Relaxed crystal structures

Sr4Ti3VN8 (P4mm), relaxed in r2SCAN:
{"group": "P4mm", "cell": {"a": 5.474, "c": 7.642}, "sites": [["V", "1a", 0, 0, 0.414], ["Ti", "1b", 0.5, 0.5, 0.4175], ["Ti", "2c", 0.5, 0, 0.5881], ["Sr", "1a", 0, 0, 0.8371], ["Sr", "1b", 0.5, 0.5, 0.8424], ["Sr", "2c", 0.5, 0, 0.1695], ["N", "4d", 0.2483, 0.2483, 0.5006], ["N", "1a", 0, 0, 0.1873], ["N", "1b", 0.5, 0.5, 0.1787], ["N", "2c", 0.5, 0, 0.8283]]}

Sr7LaTi6V2N16 (P4mm), relaxed in r2SCAN:
{"group": "P4mm", "cell": {"a": 7.738, "c": 7.637}, "sites": [["V", "2c", 0.5, 0, 0.414], ["Ti", "1a", 0, 0, 0.4135], ["Ti", "1b", 0.5, 0.5, 0.4213], ["Ti", "4d", 0.2487, 0.2487, 0.5878], ["Sr", "2c", 0.5, 0, 0.8388], ["La", "1a", 0, 0, 0.8485], ["Sr", "1b", 0.5, 0.5, 0.8422], ["Sr", "4d", 0.2517, 0.2517, 0.1724], ["N", "4e", 0.2497, 0, 0.4977], ["N", "4f", 0.2479, 0.5, 0.5057], ["N", "2c", 0.5, 0, 0.1857], ["N", "1a", 0, 0, 0.1674], ["N", "1b", 0.5, 0.5, 0.1801], ["N", "4d", 0.242, 0.242, 0.831]]}

Sr3Ti2VN6 (Pmmn), relaxed in PBEsol:
{"group": "Pmmn", "origin": 2, "cell": {"a": 11.711, "b": 3.768, "c": 7.558}, "sites": [["V", "2a", 0.25, 0.25, 0.4114], ["Ti", "4f", 0.5848, 0.25, 0.4187], ["Sr", "2a", 0.25, 0.25, 0.8378], ["Sr", "4f", 0.5804, 0.25, 0.8332], ["N", "2b", 0.25, 0.75, 0.4983], ["N", "4f", 0.4151, 0.25, 0.4814], ["N", "2a", 0.25, 0.25, 0.1829], ["N", "4f", 0.5859, 0.25, 0.175]]}

Ca3Ti2VN6 (P-3m1), relaxed in r2SCAN:
{"group": "P-3m1", "cell": {"a": 3.103, "c": 16.268}, "sites": [["V", "1a", 0, 0, 0], ["N", "2d", "1/3", "2/3", 0.0662], ["Ca", "2d", "1/3", "2/3", 0.8356], ["N", "2c", 0, 0, 0.2632], ["Ti", "2d", "1/3", "2/3", 0.3321], ["N", "2d", "1/3", "2/3", 0.599], ["Ca", "1b", 0, 0, 0.5]]}

Ba3Ti2VN6 (P4/nmm), relaxed in r2SCAN:
{"group": "P4/nmm", "origin": 2, "cell": {"a": 3.972, "c": 23.986}, "sites": [["V", "2c", 0.25, 0.25, 0.4733], ["Ti", "2c", 0.25, 0.25, 0.1415], ["Ti", "2c", 0.25, 0.25, 0.8053], ["Ba", "2c", 0.25, 0.25, 0.6064], ["Ba", "2c", 0.25, 0.25, 0.2778], ["Ba", "2c", 0.25, 0.25, 0.9433], ["N", "2b", 0.75, 0.25, 0.5], ["N", "4f", 0.75, 0.25, 0.1684], ["N", "2c", 0.25, 0.25, 0.4012], ["N", "2c", 0.25, 0.25, 0.0658], ["N", "2c", 0.25, 0.25, 0.7294]]}

Ca3Ti2VN6 (P21/m), relaxed in r2SCAN:
{"group": "P2_1/m", "cell": {"a": 3.583, "b": 3.907, "c": 22.382, "beta": 91.32}, "sites": [["Ca", "2e", 0.1951, 0.25, 0.1106], ["Ca", "2e", 0.2427, 0.25, 0.4494], ["Ca", "2e", 0.2898, 0.25, 0.7857], ["Ti", "2e", 0.2213, 0.25, 0.2998], ["Ti", "2e", 0.2697, 0.25, 0.6376], ["V", "2e", 0.2901, 0.25, 0.9704], ["N", "2e", 0.2088, 0.25, 0.2174], ["N", "2e", 0.2579, 0.25, 0.5555], ["N", "2e", 0.2993, 0.25, 0.8921], ["N", "2e", 0.7273, 0.25, 0.3409], ["N", "2e", 0.7756, 0.25, 0.6792], ["N", "2e", 0.7792, 0.25, 0.0112]]}

Ca3Ti2VN6 (P21/m), no spin, relaxed in r2SCAN:
{"group": "P2_1/m", "cell": {"a": 3.602, "b": 3.884, "c": 22.383, "beta": 91.88}, "sites": [["Ca", "2e", 0.1736, 0.25, 0.111], ["Ca", "2e", 0.2398, 0.25, 0.4495], ["Ca", "2e", 0.3059, 0.25, 0.7853], ["Ti", "2e", 0.2094, 0.25, 0.2997], ["Ti", "2e", 0.2779, 0.25, 0.6378], ["V", "2e", 0.2994, 0.25, 0.9711], ["N", "2e", 0.1913, 0.25, 0.2169], ["N", "2e", 0.2612, 0.25, 0.5556], ["N", "2e", 0.3221, 0.25, 0.8933], ["N", "2e", 0.7177, 0.25, 0.3396], ["N", "2e", 0.7861, 0.25, 0.6787], ["N", "2e", 0.7861, 0.25, 0.0117]]}

NaSr5Ti4V2N12 (P4mm), relaxed in PBEsol:
{"group": "P4mm", "cell": {"a": 3.82, "c": 22.694}, "sites": [["Na", "1a", 0, 0, 0.6124], ["Sr", "1a", 0, 0, 0.9432], ["Sr", "1a", 0, 0, 0.2803], ["Sr", "1b", 0.5, 0.5, 0.3923], ["Sr", "1b", 0.5, 0.5, 0.0525], ["Sr", "1b", 0.5, 0.5, 0.7125], ["Ti", "1a", 0, 0, 0.8007], ["Ti", "1a", 0, 0, 0.1402], ["Ti", "1b", 0.5, 0.5, 0.1987], ["Ti", "1b", 0.5, 0.5, 0.8594], ["V", "1a", 0, 0, 0.4739], ["V", "1b", 0.5, 0.5, 0.5267], ["N", "1a", 0, 0, 0.7208], ["N", "1a", 0, 0, 0.0601], ["N", "1a", 0, 0, 0.3976], ["N", "1b", 0.5, 0.5, 0.2803], ["N", "1b", 0.5, 0.5, 0.9405], ["N", "1b", 0.5, 0.5, 0.599], ["N", "2c", 0.5, 0, 0.4961], ["N", "2c", 0.5, 0, 0.831], ["N", "2c", 0.5, 0, 0.1708]]}

NaSr11Ti8V4N24 (P4mm), relaxed in PBEsol:
{"group": "P4mm", "cell": {"a": 5.414, "c": 22.709}, "sites": [["Na", "1a", 0, 0, 0.6134], ["Sr", "1b", 0.5, 0.5, 0.6087], ["Sr", "1a", 0, 0, 0.9449], ["Sr", "1b", 0.5, 0.5, 0.9448], ["Sr", "1a", 0, 0, 0.2804], ["Sr", "1b", 0.5, 0.5, 0.2798], ["Sr", "2c", 0.5, 0, 0.3916], ["Sr", "2c", 0.5, 0, 0.0537], ["Sr", "2c", 0.5, 0, 0.7168], ["Ti", "1a", 0, 0, 0.8018], ["Ti", "1b", 0.5, 0.5, 0.8017], ["Ti", "1a", 0, 0, 0.1401], ["Ti", "1b", 0.5, 0.5, 0.1401], ["Ti", "2c", 0.5, 0, 0.198], ["Ti", "2c", 0.5, 0, 0.8599], ["V", "1a", 0, 0, 0.4749], ["V", "1b", 0.5, 0.5, 0.4718], ["V", "2c", 0.5, 0, 0.5267], ["N", "1a", 0, 0, 0.722], ["N", "1b", 0.5, 0.5, 0.7201], ["N", "1a", 0, 0, 0.0597], ["N", "1b", 0.5, 0.5, 0.0597], ["N", "1a", 0, 0, 0.3984], ["N", "1b", 0.5, 0.5, 0.3954], ["N", "2c", 0.5, 0, 0.2795], ["N", "2c", 0.5, 0, 0.9405], ["N", "2c", 0.5, 0, 0.6009], ["N", "4d", 0.2518, 0.2518, 0.4971], ["N", "4d", 0.2507, 0.2507, 0.8308], ["N", "4d", 0.25, 0.25, 0.17]]}

KBa11Ti9V3N24 (Cmm2), relaxed in r2SCAN:
{"group": "Cmm2", "cell": {"a": 23.759, "b": 7.939, "c": 7.998}, "sites": [["Ti", "2a", 0, 0, 0.423], ["Ti", "4d", 0.3335, 0, 0.4139], ["V", "2b", 0, 0.5, 0.4174], ["V", "4d", 0.1664, 0, 0.4143], ["Ti", "8f", 0.0833, 0.2498, 0.5744], ["Ti", "4c", 0.25, 0.25, 0.5713], ["K", "2a", 0, 0, 0.8272], ["Ba", "4d", 0.3325, 0, 0.8288], ["Ba", "2b", 0, 0.5, 0.8241], ["Ba", "4d", 0.1641, 0, 0.8226], ["Ba", "8f", 0.082, 0.2467, 0.1645], ["Ba", "4c", 0.25, 0.25, 0.1669], ["N", "2a", 0, 0, 0.1988], ["N", "4d", 0.3335, 0, 0.1874], ["N", "2b", 0, 0.5, 0.2043], ["N", "4d", 0.166, 0, 0.1995], ["N", "8f", 0.0851, 0.2566, 0.7999], ["N", "4c", 0.25, 0.25, 0.7981], ["N", "4d", 0.084, 0, 0.497], ["N", "4d", 0.2493, 0, 0.4887], ["N", "4d", 0.4187, 0, 0.4877], ["N", "4e", 0, 0.2577, 0.4897], ["N", "8f", 0.1663, 0.2488, 0.4908]]}

NaSr4LaTi4V2N12 (P4mm), relaxed in PBEsol:
{"group": "P4mm", "cell": {"a": 3.817, "c": 22.647}, "sites": [["Na", "1a", 0, 0, 0.611], ["Sr", "1a", 0, 0, 0.9428], ["La", "1a", 0, 0, 0.287], ["Sr", "1b", 0.5, 0.5, 0.396], ["Sr", "1b", 0.5, 0.5, 0.0522], ["Sr", "1b", 0.5, 0.5, 0.7111], ["Ti", "1a", 0, 0, 0.8007], ["Ti", "1a", 0, 0, 0.1418], ["Ti", "1b", 0.5, 0.5, 0.1988], ["Ti", "1b", 0.5, 0.5, 0.8596], ["V", "1a", 0, 0, 0.4737], ["V", "1b", 0.5, 0.5, 0.5258], ["N", "1a", 0, 0, 0.7209], ["N", "1a", 0, 0, 0.0617], ["N", "1a", 0, 0, 0.3928], ["N", "1b", 0.5, 0.5, 0.2819], ["N", "1b", 0.5, 0.5, 0.9412], ["N", "1b", 0.5, 0.5, 0.5985], ["N", "2c", 0.5, 0, 0.4933], ["N", "2c", 0.5, 0, 0.8316], ["N", "2c", 0.5, 0, 0.1726]]}

Sr4Ti3VN8 (P4mm), relaxed in revTPSS:
{"group": "P4mm", "cell": {"a": 3.88, "c": 15.247}, "sites": [["V", "1a", 0, 0, 0.2067], ["Ti", "1a", 0, 0, 0.7104], ["Ti", "1b", 0.5, 0.5, 0.2911], ["Ti", "1b", 0.5, 0.5, 0.7964], ["Sr", "1a", 0, 0, 0.4196], ["Sr", "1a", 0, 0, 0.9191], ["Sr", "1b", 0.5, 0.5, 0.088], ["Sr", "1b", 0.5, 0.5, 0.5836], ["N", "1a", 0, 0, 0.0928], ["N", "1a", 0, 0, 0.5899], ["N", "1b", 0.5, 0.5, 0.4116], ["N", "1b", 0.5, 0.5, 0.9178], ["N", "2c", 0.5, 0, 0.2463], ["N", "2c", 0.5, 0, 0.7542]]}

SrCa3Ti3VN8 (Pmm2), relaxed in r2SCAN:
{"group": "Pmm2", "cell": {"a": 3.697, "b": 3.889, "c": 15.025}, "sites": [["Sr", "1a", 0, 0, 0], ["Ca", "1a", 0, 0, 0.4899], ["Ca", "1d", 0.5, 0.5, 0.3403], ["Ca", "1d", 0.5, 0.5, 0.8371], ["Ti", "1a", 0, 0, 0.2106], ["Ti", "1a", 0, 0, 0.7097], ["Ti", "1d", 0.5, 0.5, 0.619], ["V", "1d", 0.5, 0.5, 0.1203], ["N", "1a", 0, 0, 0.3329], ["N", "1a", 0, 0, 0.8324], ["N", "1b", 0, 0.5, 0.1713], ["N", "1b", 0, 0.5, 0.6742], ["N", "1c", 0.5, 0, 0.1553], ["N", "1c", 0.5, 0, 0.6559], ["N", "1d", 0.5, 0.5, 0.0043], ["N", "1d", 0.5, 0.5, 0.497]]}
